Relaxed structures from a DFT study of an adlayer of acac on Mo(111)

They can include metastable forms and reference structures, such as a clean host or a free molecule. Learned potentials proposed many of the starting structures, and made any amorphous part.

A slab (C30H42Mo108O12), relaxed in rev-vdW-DF2 with the first 54 atoms held:
192
Lattice="13.3588 0 0 -6.6794 11.5691 0 0 0 30" pbc="T T F"
Mo 0 2.571 6
Mo 4.453 2.571 6
Mo 8.906 2.571 6
Mo -2.226 6.427 6
Mo 2.227 6.427 6
Mo 6.679 6.427 6
Mo -4.453 10.284 6
Mo 0 10.284 6
Mo 4.453 10.284 6
Mo 2.227 1.286 6.909
Mo 6.679 1.286 6.909
Mo 11.132 1.286 6.909
Mo 0 5.142 6.909
Mo 4.453 5.142 6.909
Mo 8.906 5.142 6.909
Mo -2.226 8.998 6.909
Mo 2.226 8.998 6.909
Mo 6.679 8.998 6.909
Mo 0 0 7.818
Mo 4.453 0 7.818
Mo 8.906 0 7.818
Mo -2.227 3.856 7.818
Mo 2.226 3.856 7.818
Mo 6.679 3.856 7.818
Mo -4.453 7.713 7.818
Mo 0 7.713 7.818
Mo 4.453 7.713 7.818
Mo 0 2.571 8.727
Mo 4.453 2.571 8.727
Mo 8.906 2.571 8.727
Mo -2.226 6.427 8.727
Mo 2.227 6.427 8.727
Mo 6.679 6.427 8.727
Mo -4.453 10.284 8.727
Mo 0 10.284 8.727
Mo 4.453 10.284 8.727
Mo 2.227 1.286 9.636
Mo 6.679 1.286 9.636
Mo 11.132 1.286 9.636
Mo 0 5.142 9.636
Mo 4.453 5.142 9.636
Mo 8.906 5.142 9.636
Mo -2.226 8.998 9.636
Mo 2.226 8.998 9.636
Mo 6.679 8.998 9.636
Mo 0 0 10.545
Mo 4.453 0 10.545
Mo 8.906 0 10.545
Mo -2.227 3.856 10.545
Mo 2.226 3.856 10.545
Mo 6.679 3.856 10.545
Mo -4.453 7.713 10.545
Mo 0 7.713 10.545
Mo 4.453 7.713 10.545
Mo 0.004 2.565 11.463
Mo 4.458 2.576 11.47
Mo 8.906 2.577 11.469
Mo -2.229 6.424 11.453
Mo 2.231 6.436 11.465
Mo 6.667 6.432 11.475
Mo -4.454 10.285 11.471
Mo 0.004 10.288 11.467
Mo 4.455 10.288 11.476
Mo 0.022 5.137 12.336
Mo 2.244 1.286 12.362
Mo 6.671 1.298 12.372
Mo 11.153 1.286 12.376
Mo 8.886 5.141 12.352
Mo 4.435 5.164 12.381
Mo -2.227 8.994 12.36
Mo 2.247 9.004 12.382
Mo 6.683 9.014 12.366
Mo 0.02 0.003 13.309
Mo 4.445 0.008 13.295
Mo 8.922 0.015 13.303
Mo -2.213 3.85 13.288
Mo 2.237 3.858 13.269
Mo 6.658 3.874 13.313
Mo 0.021 7.705 13.275
Mo 4.447 7.728 13.322
Mo 8.879 7.709 13.286
Mo -2.232 6.408 14.098
Mo 0.009 10.305 14.136
Mo 0.054 2.549 14.19
Mo 4.431 2.552 14.215
Mo 8.9 2.594 14.174
Mo 2.21 6.43 14.22
Mo 6.68 6.463 14.199
Mo -4.471 10.299 14.216
Mo 4.455 10.275 14.214
Mo 0.028 5.112 15.04
Mo -2.247 8.948 14.989
Mo 2.272 1.293 15.131
Mo 6.647 1.273 15.069
Mo 11.196 1.306 15.085
Mo 8.899 5.113 15.07
Mo 4.391 5.177 15.109
Mo 2.234 9.034 15.119
Mo 6.685 9.033 15.111
Mo 8.93 0.146 15.811
Mo 6.649 3.91 15.776
Mo -2.186 3.987 15.789
Mo -4.335 7.697 15.84
Mo -0.088 7.741 15.777
Mo 0.024 0.049 15.927
Mo 2.231 3.882 15.886
Mo 4.437 7.742 15.946
Mo -2.133 11.439 15.854
O -0.662 4.836 17.034
O 9.873 5.115 16.971
O 1.062 9.095 17.026
O 1.532 0.845 17.136
O 10.27 1.174 17.08
O 5.135 4.559 17.123
O 6.044 8.451 17.067
O 7.486 0.819 17.191
C -0.67 6.139 17.49
C -3.263 6.467 17.454
C -1.832 6.923 17.488
O -1.761 10.402 17.614
O 5.832 11.3 17.847
O 2.367 4.048 17.86
O 3.711 7.351 17.916
H 1.437 6.324 18.035
H 3.301 9.865 17.96
C 10.087 1.936 18.132
H -1.198 2.526 18.067
H -1.727 7.826 18.098
H 8.528 8.282 18.073
H -5.432 9.942 18.142
H 3.538 2.047 18.155
C 1.157 9.651 18.204
C 7.62 1.536 18.292
C 6.413 8.448 18.322
C 1.766 0.911 18.422
H 5.587 2.172 18.43
C 5.237 4.662 18.434
H 6.912 5.923 18.426
H 7.346 4.217 18.527
C 0.433 6.424 18.473
H 3.776 0.355 18.56
C 7.787 8.944 18.578
C 11.258 2.703 18.669
H 11.042 3.781 18.677
C 2.499 10.121 18.666
C 3.162 1.236 18.79
C 8.836 2.04 18.752
C -1.294 10.021 18.768
H 2.488 11.208 18.821
C 6.618 4.968 18.892
C -3.651 6.427 18.948
H 0.321 7.426 18.904
C 12.883 0.06 19.038
C 6.367 1.737 19.072
C 2.847 4.173 19.064
H 8.651 6.199 19.106
C 4.242 7.528 19.081
C 0.058 9.81 19.061
C 4.185 4.478 19.327
H 0.333 5.692 19.291
C 5.547 8.001 19.31
C 0.78 0.606 19.354
H 5.997 0.759 19.414
H -3.054 5.643 19.454
H -3.426 7.376 19.451
H -3.306 9.868 19.53
H 8.03 8.956 19.648
H 2.727 9.689 19.65
H 11.47 2.415 19.712
H 8.801 2.635 19.667
H 0.975 3.465 19.844
H 3.282 1.478 19.853
H 6.52 2.385 19.943
C -2.282 9.922 19.914
H 10.946 0.246 19.958
H 6.708 5.053 19.984
H 2.416 6.856 20.015
H 0.308 9.865 20.128
C 1.91 3.903 20.215
H 5.058 10.259 20.218
C 5.239 11.343 20.159
C 3.38 7.284 20.301
H 5.901 8.033 20.343
H 1.026 0.753 20.406
H 4.461 4.534 20.382
H -2.078 9.041 20.539
H -2.218 10.81 20.569
H 1.669 4.827 20.765
H 3.2 8.228 20.841
H 2.365 3.213 20.944
H 3.884 6.612 21.01
H 12.301 0.131 21.124

A slab (C30H42Mo108O12), relaxed in rev-vdW-DF2 with the first 54 atoms held:
192
Lattice="13.3588 0 0 -6.6794 11.5691 0 0 0 30" pbc="T T F"
Mo 0 2.571 6
Mo 4.453 2.571 6
Mo 8.906 2.571 6
Mo -2.226 6.427 6
Mo 2.227 6.427 6
Mo 6.679 6.427 6
Mo -4.453 10.284 6
Mo 0 10.284 6
Mo 4.453 10.284 6
Mo 2.227 1.286 6.909
Mo 6.679 1.286 6.909
Mo 11.132 1.286 6.909
Mo 0 5.142 6.909
Mo 4.453 5.142 6.909
Mo 8.906 5.142 6.909
Mo -2.226 8.998 6.909
Mo 2.226 8.998 6.909
Mo 6.679 8.998 6.909
Mo 0 0 7.818
Mo 4.453 0 7.818
Mo 8.906 0 7.818
Mo -2.227 3.856 7.818
Mo 2.226 3.856 7.818
Mo 6.679 3.856 7.818
Mo -4.453 7.713 7.818
Mo 0 7.713 7.818
Mo 4.453 7.713 7.818
Mo 0 2.571 8.727
Mo 4.453 2.571 8.727
Mo 8.906 2.571 8.727
Mo -2.226 6.427 8.727
Mo 2.227 6.427 8.727
Mo 6.679 6.427 8.727
Mo -4.453 10.284 8.727
Mo 0 10.284 8.727
Mo 4.453 10.284 8.727
Mo 2.227 1.286 9.636
Mo 6.679 1.286 9.636
Mo 11.132 1.286 9.636
Mo 0 5.142 9.636
Mo 4.453 5.142 9.636
Mo 8.906 5.142 9.636
Mo -2.226 8.998 9.636
Mo 2.226 8.998 9.636
Mo 6.679 8.998 9.636
Mo 0 0 10.545
Mo 4.453 0 10.545
Mo 8.906 0 10.545
Mo -2.227 3.856 10.545
Mo 2.226 3.856 10.545
Mo 6.679 3.856 10.545
Mo -4.453 7.713 10.545
Mo 0 7.713 10.545
Mo 4.453 7.713 10.545
Mo -0.002 2.563 11.461
Mo 4.462 2.573 11.466
Mo 8.907 2.571 11.469
Mo -2.226 6.424 11.456
Mo 2.229 6.441 11.46
Mo 6.676 6.436 11.476
Mo -4.448 10.287 11.475
Mo 0.001 10.285 11.465
Mo 4.453 10.289 11.478
Mo 0.015 5.135 12.334
Mo 2.242 1.29 12.357
Mo 6.675 1.293 12.365
Mo 11.143 1.28 12.379
Mo 8.892 5.141 12.351
Mo 4.443 5.168 12.376
Mo -2.228 8.982 12.365
Mo 2.246 9.009 12.363
Mo 6.685 9.019 12.369
Mo 0.01 0.005 13.311
Mo 4.448 0.002 13.309
Mo 8.908 0.001 13.339
Mo -2.214 3.843 13.292
Mo 2.234 3.868 13.255
Mo 6.664 3.881 13.307
Mo 0.012 7.705 13.292
Mo 4.455 7.732 13.315
Mo 8.898 7.719 13.301
Mo -2.237 6.416 14.109
Mo -0.003 10.286 14.129
Mo 0.031 2.536 14.184
Mo 4.434 2.589 14.197
Mo 8.906 2.585 14.167
Mo 2.217 6.425 14.194
Mo 6.695 6.466 14.202
Mo -4.457 10.29 14.214
Mo 4.443 10.29 14.222
Mo 0.028 5.111 15.033
Mo 2.263 1.327 15.095
Mo 6.664 1.295 15.066
Mo 11.146 1.301 15.109
Mo 8.909 5.11 15.067
Mo 4.409 5.19 15.101
Mo -2.222 8.941 15.082
Mo 2.237 9 15.088
Mo 6.693 9.05 15.106
Mo 6.658 3.908 15.774
Mo -2.177 3.954 15.793
Mo -0.057 7.691 15.812
Mo -2.166 11.544 15.779
Mo 0.037 0.042 15.922
Mo 8.808 0.025 15.91
Mo 2.229 3.888 15.87
Mo -4.335 7.665 15.861
Mo 4.478 7.73 15.93
O 9.875 5.062 16.974
O 1.382 8.699 16.951
O 1.585 0.829 17.088
O 10.254 1.07 17.116
O 5.12 4.505 17.119
O -0.622 4.779 17.05
O 6.083 8.459 17.055
O -1.828 9.895 17.067
O 7.415 1.147 17.178
C -3.25 6.403 17.476
C -0.657 6.053 17.562
C -1.815 6.819 17.559
C 1.401 9.998 17.566
O 2.367 3.987 17.849
O 3.816 7.272 17.909
H 3.577 9.998 17.942
O 5.933 11.291 17.871
H -1.137 2.401 18.017
H -5.339 9.891 18.034
H 3.617 2.065 18.072
H 1.457 6.278 18.084
H -1.709 7.736 18.138
H 8.598 8.218 18.06
C 10.132 1.862 18.151
C -1.147 10.011 18.247
H 3.96 0.35 18.254
C 6.483 8.435 18.3
C 1.902 0.843 18.359
C 7.647 1.66 18.361
C 5.223 4.625 18.429
H 6.891 5.891 18.376
C 0.193 10.171 18.41
C 0.457 6.374 18.528
C 7.868 8.921 18.526
C 2.623 10.104 18.478
C 3.322 1.171 18.634
C 11.338 2.612 18.636
H 11.149 3.695 18.632
H 7.335 4.194 18.55
H 5.632 2.299 18.698
C 8.915 2.01 18.827
C 6.6 4.954 18.879
H 0.35 7.396 18.915
C 9.683 6.349 18.963
H 2.618 11.082 18.975
C 13.035 0.017 19.056
C 2.842 4.102 19.055
H 8.615 6.164 19.089
C 4.337 7.477 19.069
C 6.457 1.827 19.244
H -3.082 10.085 19.236
C 0.961 0.522 19.332
C 4.174 4.428 19.324
C 5.638 7.974 19.296
H 2.562 9.337 19.267
H 0.372 5.666 19.37
H 6.108 0.828 19.549
H -3.125 5.529 19.462
H -3.427 7.278 19.494
C -2.03 9.887 19.477
H 0.444 10.359 19.466
H 8.125 8.983 19.591
H 3.539 1.289 19.703
H 11.565 2.341 19.681
H 8.953 2.534 19.785
H 0.938 3.46 19.816
H -1.974 8.87 19.901
H 11.126 0.211 20.029
H 6.687 5.083 19.968
H 2.552 6.73 20.025
H 6.685 2.417 20.142
C 1.911 3.79 20.201
H 5.217 10.216 20.246
C 5.419 11.296 20.199
C 3.482 7.237 20.294
H 6.002 8.001 20.325
H -1.712 10.578 20.274
H 1.26 0.626 20.376
H 4.446 4.49 20.379
H 2.325 2.994 20.84
H 1.762 4.67 20.848
H 3.233 8.201 20.769
H 4.026 6.643 21.044
H 12.511 0.064 21.16

A slab (C35H49Mo108O14), relaxed in rev-vdW-DF2 with the first 54 atoms held:
206
Lattice="13.3588 0 0 -6.6794 11.5691 0 0 0 30" pbc="T T F"
Mo 0 2.571 6
Mo 4.453 2.571 6
Mo 8.906 2.571 6
Mo -2.226 6.427 6
Mo 2.227 6.427 6
Mo 6.679 6.427 6
Mo -4.453 10.284 6
Mo 0 10.284 6
Mo 4.453 10.284 6
Mo 2.227 1.286 6.909
Mo 6.679 1.286 6.909
Mo 11.132 1.286 6.909
Mo 0 5.142 6.909
Mo 4.453 5.142 6.909
Mo 8.906 5.142 6.909
Mo -2.226 8.998 6.909
Mo 2.226 8.998 6.909
Mo 6.679 8.998 6.909
Mo 0 0 7.818
Mo 4.453 0 7.818
Mo 8.906 0 7.818
Mo -2.227 3.856 7.818
Mo 2.226 3.856 7.818
Mo 6.679 3.856 7.818
Mo -4.453 7.713 7.818
Mo 0 7.713 7.818
Mo 4.453 7.713 7.818
Mo 0 2.571 8.727
Mo 4.453 2.571 8.727
Mo 8.906 2.571 8.727
Mo -2.226 6.427 8.727
Mo 2.227 6.427 8.727
Mo 6.679 6.427 8.727
Mo -4.453 10.284 8.727
Mo 0 10.284 8.727
Mo 4.453 10.284 8.727
Mo 2.227 1.286 9.636
Mo 6.679 1.286 9.636
Mo 11.132 1.286 9.636
Mo 0 5.142 9.636
Mo 4.453 5.142 9.636
Mo 8.906 5.142 9.636
Mo -2.226 8.998 9.636
Mo 2.226 8.998 9.636
Mo 6.679 8.998 9.636
Mo 0 0 10.545
Mo 4.453 0 10.545
Mo 8.906 0 10.545
Mo -2.227 3.856 10.545
Mo 2.226 3.856 10.545
Mo 6.679 3.856 10.545
Mo -4.453 7.713 10.545
Mo 0 7.713 10.545
Mo 4.453 7.713 10.545
Mo 0.001 2.573 11.46
Mo 4.456 2.555 11.479
Mo 8.9 2.583 11.464
Mo -2.226 6.435 11.481
Mo 2.218 6.422 11.457
Mo 6.685 6.422 11.461
Mo -4.442 10.277 11.479
Mo -0.021 10.291 11.476
Mo 4.448 10.286 11.452
Mo 11.126 1.32 12.344
Mo 2.198 9.005 12.318
Mo 2.228 1.267 12.369
Mo 6.684 1.288 12.378
Mo -0.003 5.132 12.371
Mo 4.46 5.129 12.371
Mo 8.923 5.153 12.386
Mo -2.217 9 12.394
Mo 6.69 8.983 12.366
Mo 13.329 0 13.25
Mo 8.897 0.036 13.286
Mo 2.223 3.837 13.287
Mo -2.221 3.88 13.319
Mo 6.688 3.863 13.295
Mo -4.444 7.696 13.323
Mo -0.018 7.713 13.313
Mo 4.45 7.71 13.253
Mo -2.236 11.556 13.395
Mo 2.228 6.388 14.132
Mo 4.429 10.296 14.099
Mo 0.014 2.6 14.171
Mo 4.452 2.57 14.168
Mo 8.914 2.58 14.176
Mo -2.234 6.432 14.228
Mo 6.682 6.437 14.167
Mo -4.431 10.244 14.203
Mo -0.029 10.315 14.214
Mo 2.198 8.98 14.934
Mo 2.14 1.238 15.075
Mo 6.706 1.324 15.149
Mo 11.159 1.351 15.068
Mo 0.039 5.135 15.112
Mo 4.428 5.142 15.065
Mo 6.672 8.979 15.054
Mo 8.944 5.145 15.151
Mo -2.241 8.969 15.171
Mo 4.399 7.713 15.738
Mo 13.322 0.009 15.777
Mo 6.732 3.862 15.796
Mo 0.075 7.727 15.79
Mo 2.373 11.481 15.844
Mo -2.097 3.85 15.917
Mo 2.234 3.837 15.878
Mo 8.833 7.628 15.919
Mo 4.407 0.052 16.067
H 4.689 9.964 16.827
O 3.213 1.58 16.888
O 2.675 8.449 16.934
O 11.801 0.9 17.037
O 6.088 0.999 17.1
O 6.942 9.805 17.141
O 8.289 4.365 17.186
O 0.122 6.196 17.244
O 4.372 6.232 17.241
O -2.981 8.272 17.164
C 2.63 9.78 17.316
C 3.846 10.484 17.305
C 6.435 2.342 17.384
C 10.638 0.306 17.539
C 1.293 0.389 17.543
H 4.365 3.01 17.516
C 2.779 0.472 17.61
O 7.771 7.264 17.674
O -1.607 10.392 17.715
H 1.059 11.25 17.732
O -1.269 3.675 17.801
H 0.592 9.563 17.811
O 2.427 4.136 17.888
H 5.567 4.27 17.895
H -2.21 5.813 17.929
C -6.197 10.829 17.935
C 5.328 3.187 17.979
C 1.423 10.237 18.046
H 0.918 1.27 18.104
C 7.576 2.442 18.302
C 8.378 3.522 18.263
C -2.548 7.831 18.327
H 9.511 6.15 18.417
H 5.358 8.271 18.396
C 0.332 6.131 18.533
C 4.218 6.461 18.511
C -2.813 6.416 18.628
H 1.901 7.556 18.617
C 10.178 0.908 18.828
H 10.256 1.987 18.751
C -1.477 9.955 18.895
C 3.232 0.44 19.049
C -0.749 3.897 18.963
H 6.793 5.312 18.967
C 7.637 7.245 18.97
C 4.607 7.804 19.05
H 9.146 0.653 19.064
H 5.255 2.998 19.068
C 2.864 4.428 19.07
H 3.727 8.465 19.091
H -4.736 9.147 19.128
H 1.586 10.293 19.134
H 4.231 0.869 19.167
H 7.566 1.815 19.2
H 10.266 4.049 19.177
C 1.029 7.262 19.207
C -1.887 8.645 19.22
C 6.413 10.901 19.226
H 12.555 0.28 19.256
C -0.065 5.06 19.321
H 0.355 8.124 19.262
C 9.221 3.887 19.443
C 3.665 5.523 19.386
H 5.702 10.081 19.36
H -3.454 10.976 19.423
H 6.264 0.138 19.62
C 7.047 6.158 19.6
H 10.794 0.555 19.672
H 2.525 1.002 19.677
H -0.379 1.938 19.728
H -2.55 6.161 19.66
C 8.179 8.388 19.781
H 1.683 2.847 19.934
H 8.847 4.807 19.909
C -0.88 2.861 20.047
C -0.827 10.767 20.003
H 5.008 7.726 20.069
H -6.233 10.911 20.065
H 9.154 3.088 20.193
C 2.495 3.521 20.213
H 1.332 6.993 20.227
H -1.658 8.242 20.207
H 11.436 2.608 20.258
H 0.217 5.134 20.369
H 3.806 5.724 20.449
H 7.395 8.807 20.421
H 3.375 2.918 20.491
H -4.418 8.017 20.485
H -0.032 10.186 20.493
H 6.214 3.932 20.732
H -1.573 10.993 20.781
H -0.41 3.206 20.975
C 6.767 6.05 21.009
H 2.209 4.098 21.103
C 6.377 4.668 21.529
O 6.82 6.989 21.826
H 7.187 4.306 22.181
H 5.477 4.751 22.157

A slab (C35H49Mo108O14), relaxed in rev-vdW-DF2 with the first 54 atoms held:
206
Lattice="13.3588 0 0 -6.6794 11.5691 0 0 0 30" pbc="T T F"
Mo 0 2.571 6
Mo 4.453 2.571 6
Mo 8.906 2.571 6
Mo -2.226 6.427 6
Mo 2.227 6.427 6
Mo 6.679 6.427 6
Mo -4.453 10.284 6
Mo 0 10.284 6
Mo 4.453 10.284 6
Mo 2.227 1.286 6.909
Mo 6.679 1.286 6.909
Mo 11.132 1.286 6.909
Mo 0 5.142 6.909
Mo 4.453 5.142 6.909
Mo 8.906 5.142 6.909
Mo -2.226 8.998 6.909
Mo 2.226 8.998 6.909
Mo 6.679 8.998 6.909
Mo 0 0 7.818
Mo 4.453 0 7.818
Mo 8.906 0 7.818
Mo -2.227 3.856 7.818
Mo 2.226 3.856 7.818
Mo 6.679 3.856 7.818
Mo -4.453 7.713 7.818
Mo 0 7.713 7.818
Mo 4.453 7.713 7.818
Mo 0 2.571 8.727
Mo 4.453 2.571 8.727
Mo 8.906 2.571 8.727
Mo -2.226 6.427 8.727
Mo 2.227 6.427 8.727
Mo 6.679 6.427 8.727
Mo -4.453 10.284 8.727
Mo 0 10.284 8.727
Mo 4.453 10.284 8.727
Mo 2.227 1.286 9.636
Mo 6.679 1.286 9.636
Mo 11.132 1.286 9.636
Mo 0 5.142 9.636
Mo 4.453 5.142 9.636
Mo 8.906 5.142 9.636
Mo -2.226 8.998 9.636
Mo 2.226 8.998 9.636
Mo 6.679 8.998 9.636
Mo 0 0 10.545
Mo 4.453 0 10.545
Mo 8.906 0 10.545
Mo -2.227 3.856 10.545
Mo 2.226 3.856 10.545
Mo 6.679 3.856 10.545
Mo -4.453 7.713 10.545
Mo 0 7.713 10.545
Mo 4.453 7.713 10.545
Mo -0.007 2.575 11.466
Mo 4.461 2.568 11.461
Mo 8.915 2.585 11.466
Mo -2.237 6.433 11.487
Mo 2.212 6.424 11.455
Mo 6.69 6.43 11.477
Mo -4.45 10.274 11.479
Mo -0.013 10.278 11.459
Mo 4.456 10.291 11.461
Mo 2.216 1.272 12.335
Mo 6.695 1.29 12.338
Mo 2.206 8.999 12.31
Mo 11.126 1.31 12.36
Mo -0.014 5.138 12.375
Mo 4.468 5.15 12.373
Mo 8.919 5.157 12.39
Mo -2.246 8.995 12.389
Mo 6.69 8.99 12.388
Mo 8.911 0.024 13.288
Mo 13.342 0.019 13.282
Mo 2.212 3.839 13.275
Mo -2.217 3.878 13.333
Mo 6.704 3.87 13.282
Mo -0.038 7.701 13.316
Mo 4.435 7.722 13.267
Mo -2.23 11.564 13.315
Mo -4.443 7.696 13.371
Mo 4.463 2.56 14.117
Mo 2.231 6.408 14.125
Mo -0.026 10.286 14.148
Mo 4.416 10.286 14.131
Mo 0.005 2.591 14.183
Mo 8.944 2.604 14.174
Mo 6.702 6.438 14.214
Mo -4.432 10.266 14.191
Mo -2.279 6.418 14.266
Mo 2.233 1.239 15.039
Mo 6.687 1.273 15.046
Mo 4.462 5.177 15.002
Mo 2.18 8.979 14.952
Mo 6.627 9.006 15.041
Mo 11.147 1.322 15.098
Mo 0.032 5.136 15.12
Mo 8.913 5.1 15.188
Mo -2.226 9.064 15.158
Mo 6.69 3.805 15.794
Mo 2.284 3.895 15.809
Mo 0.034 7.702 15.802
Mo 4.477 0.05 15.924
Mo 4.28 7.67 15.876
Mo 2.301 11.515 15.851
Mo 6.676 11.514 15.854
Mo -2.141 3.85 15.962
Mo 8.692 7.786 16.032
H 4.464 9.888 16.783
O 11.77 0.748 17.036
O 6.316 0.817 16.998
O 2.935 1.256 16.995
O 2.401 8.466 16.965
O 8.245 4.324 17.14
O -1.438 8.603 17.142
O 0.337 6.071 17.207
C 6.588 2.16 17.332
H 5.316 4.012 17.287
C 3.667 10.43 17.331
C 1.631 1.037 17.36
O -4.532 9.365 17.39
C 2.406 9.796 17.403
H 4.457 2.479 17.518
C 10.593 0.225 17.597
H 1.301 3.213 17.598
O 3.081 4.568 17.634
H -0.125 2.175 17.672
C 5.403 2.961 17.765
H -1.815 6.161 17.763
O 7.999 6.875 17.831
O 4.556 7.082 17.832
C -5.586 10.034 17.783
C 0.93 2.23 17.928
O -1.516 3.783 17.927
C -5.651 11.434 17.915
H 0.355 9.727 18.019
O -2.223 11.056 18.044
H 6.329 8.418 18.117
C 7.721 2.343 18.25
C 8.419 3.5 18.211
H -3.378 6.768 18.242
C -1.89 8.227 18.328
C 1.298 10.189 18.336
H 1.125 11.273 18.316
C 0.465 6.017 18.502
C -2.304 6.818 18.483
C 6.618 9.387 18.521
H 5.746 10.045 18.48
H 0.194 0.154 18.559
H 1.828 7.643 18.703
H 5.457 3.212 18.834
H 10.342 1.864 18.95
C 3.279 4.61 18.916
H 6.403 5.23 18.928
C 10.339 0.776 18.965
H 1.034 2.232 19.02
C -0.864 3.937 19.044
C 4.153 6.969 19.043
H 7.78 1.708 19.138
H 10.14 4.468 19.072
C 7.731 6.855 19.111
H 3.157 2.457 19.213
C 0.985 7.202 19.235
C -2.097 10.53 19.173
C 0.057 4.944 19.296
H 0.194 7.964 19.302
H 9.398 0.418 19.392
C 9.2 4.008 19.372
C -1.987 9.129 19.369
H 4.117 9.089 19.436
H 1.518 9.903 19.382
H -2.175 6.461 19.511
H 11.147 0.417 19.63
C 3.68 5.759 19.584
C 6.805 5.963 19.626
H -4.29 8.494 19.552
H 6.876 9.272 19.583
C 3.066 3.384 19.785
H -1.013 1.96 19.893
H 8.607 4.767 19.895
C 4.22 8.145 19.983
H 9.375 3.191 20.082
C 8.552 7.687 20.072
H 5.175 0.728 20.227
C -1.107 3.004 20.207
H 2.068 3.417 20.247
H 0.399 5.003 20.328
H 1.27 6.933 20.259
H 3.474 0.277 20.45
H -2.158 8.737 20.372
C -2.183 11.442 20.375
H 5.179 8.14 20.527
H 11.25 3.129 20.636
H 3.799 3.375 20.601
H -4.057 7.04 20.559
H 6.04 3.657 20.681
H 3.626 5.726 20.675
H 3.425 8.07 20.738
H 7.923 8.072 20.881
H -0.375 3.196 21.001
C 6.504 5.788 21.032
H -1.933 10.929 21.313
C 6.182 4.373 21.501
O 6.534 6.684 21.894
H 7.038 4.029 22.104
H 5.306 4.38 22.167
